Relaxed structures: WInOBr4

In WInOBr4, every Br atom was replaced by Cl or I. Each began in the structure of WInOBr4, and the atoms and the lattice relaxed within its symmetry.

WInOBr4 (C2/m), relaxed in r2SCAN+rVV10 (VASP):
{"group": "C2/m", "cell": {"a": 12.924, "b": 3.787, "c": 7.68, "beta": 108.06}, "sites": [["Br", "4i", 0.1398, 0.5, 0.3336], ["Br", "4i", 0.1456, 0.5, 0.8085], ["In", "2a", 0, 0, 0], ["O", "2c", 0, 0, 0.5], ["W", "2d", 0, 0.5, 0.5]]}

WInOBr4 (C2/m), relaxed in LDA (SIESTA):
{"group": "C2/m", "cell": {"a": 12.186, "b": 3.753, "c": 7.442, "beta": 108.35}, "sites": [["Br", "4i", 0.1474, 0.5, 0.3324], ["Br", "4i", 0.1516, 0.5, 0.8174], ["In", "2a", 0, 0, 0], ["O", "2c", 0, 0, 0.5], ["W", "2d", 0, 0.5, 0.5]]}

WInOCl4 (C2/m), relaxed in rev-vdW-DF2 (VASP):
{"group": "C2/m", "cell": {"a": 12.018, "b": 3.802, "c": 7.407, "beta": 109.01}, "sites": [["Cl", "4i", 0.1411, 0.5, 0.3398], ["Cl", "4i", 0.1483, 0.5, 0.8048], ["In", "2a", 0, 0, 0], ["O", "2c", 0, 0, 0.5], ["W", "2d", 0, 0.5, 0.5]]}

WInOCl4 (C2/m), relaxed in LDA (SIESTA):
{"group": "C2/m", "cell": {"a": 11.25, "b": 3.754, "c": 7.108, "beta": 109.33}, "sites": [["Cl", "4i", 0.1483, 0.5, 0.3356], ["Cl", "4i", 0.1546, 0.5, 0.8163], ["In", "2a", 0, 0, 0], ["O", "2c", 0, 0, 0.5], ["W", "2d", 0, 0.5, 0.5]]}

WInOI4 (C2/m), relaxed in rev-vdW-DF2 (VASP):
{"group": "C2/m", "cell": {"a": 14.14, "b": 3.836, "c": 8.25, "beta": 107.52}, "sites": [["I", "4i", 0.1398, 0.5, 0.332], ["I", "4i", 0.1444, 0.5, 0.8093], ["In", "2a", 0, 0, 0], ["O", "2c", 0, 0, 0.5], ["W", "2d", 0, 0.5, 0.5]]}

WInOI4 (C2/m), relaxed in LDA (SIESTA):
{"group": "C2/m", "cell": {"a": 13.495, "b": 3.777, "c": 8.001, "beta": 107.78}, "sites": [["I", "4i", 0.1451, 0.5, 0.3302], ["I", "4i", 0.1487, 0.5, 0.8172], ["In", "2a", 0, 0, 0], ["O", "2c", 0, 0, 0.5], ["W", "2d", 0, 0.5, 0.5]]}

WInOCl4 (C2/m), held on the lattice of WInOBr4, relaxed in r2SCAN+rVV10 (VASP):
{"group": "C2/m", "cell": {"a": 12.925, "b": 3.787, "c": 7.68, "beta": 108.07}, "sites": [["Cl", "4i", 0.1312, 0.5, 0.3431], ["Cl", "4i", 0.136, 0.5, 0.7905], ["In", "2a", 0, 0, 0], ["O", "2c", 0, 0, 0.5], ["W", "2d", 0, 0.5, 0.5]]}

WInOCl4 (C2/m), held on the lattice of WInOBr4, relaxed in rev-vdW-DF2 (VASP):
{"group": "C2/m", "cell": {"a": 12.939, "b": 3.808, "c": 7.72, "beta": 108.08}, "sites": [["Cl", "4i", 0.1319, 0.5, 0.3441], ["Cl", "4i", 0.1365, 0.5, 0.79], ["In", "2a", 0, 0, 0], ["O", "2c", 0, 0, 0.5], ["W", "2d", 0, 0.5, 0.5]]}

WInOCl4 (C2/m), held on the lattice of WInOBr4, relaxed in LDA (SIESTA):
{"group": "C2/m", "cell": {"a": 12.19, "b": 3.753, "c": 7.443, "beta": 108.44}, "sites": [["Cl", "4i", 0.1383, 0.5, 0.3416], ["Cl", "4i", 0.1416, 0.5, 0.8004], ["In", "2a", 0, 0, 0], ["O", "2c", 0, 0, 0.5], ["W", "2d", 0, 0.5, 0.5]]}
